Relaxed surfaces of IrGeOBa (P4/nmm)

Miller indices refer to the conventional cell with roughly a = 4.1 Å, c = 8.8 Å. A slab's termination, or an adsorbate's site, needn't be the most stable one. Unless it was free, the lattice is the bulk crystal's, which may come from another functional.

A (001) slab (4 Ba, 4 Ge, 4 Ir and 4 O atoms), relaxed in r2SCAN+rVV10:
16
Lattice="4.1507 0 0 0 4.1507 0 0 0 30.845" pbc="T T F"
O 1.038 1.038 7.928
Ba 3.113 3.113 8.125
Ge 1.038 1.038 9.784
Ir 3.113 1.038 11.044
Ir 1.038 3.113 11.044
Ge 3.113 3.113 12.305
Ba 1.038 1.038 13.992
O 3.113 3.113 14.198
O 1.038 1.038 16.647
Ba 3.113 3.113 16.853
Ge 1.038 1.038 18.54
Ir 3.113 1.038 19.801
Ir 1.038 3.113 19.801
Ge 3.113 3.113 21.061
Ba 1.038 1.038 22.72
O 3.113 3.113 22.917

A (001) slab with Ba2O2 beyond the crystal's formula (4 Ba, 2 Ge, 2 Ir and 4 O atoms), relaxed in r2SCAN+rVV10:
12
Lattice="4.1507 0 0 0 4.1507 0 0 0 27.4031" pbc="T T F"
Ba 1.194 1.062 8.009
O 2.743 3.137 8.188
O 1.048 1.062 10.546
Ba 3.13 3.136 10.737
Ge 1.058 1.062 12.447
Ir 3.135 1.059 13.702
Ir 1.062 3.137 13.702
Ge 3.137 3.133 14.956
Ba 1.061 1.055 16.666
O 3.138 3.123 16.857
O 1.061 0.668 19.215
Ba 3.137 3.269 19.395
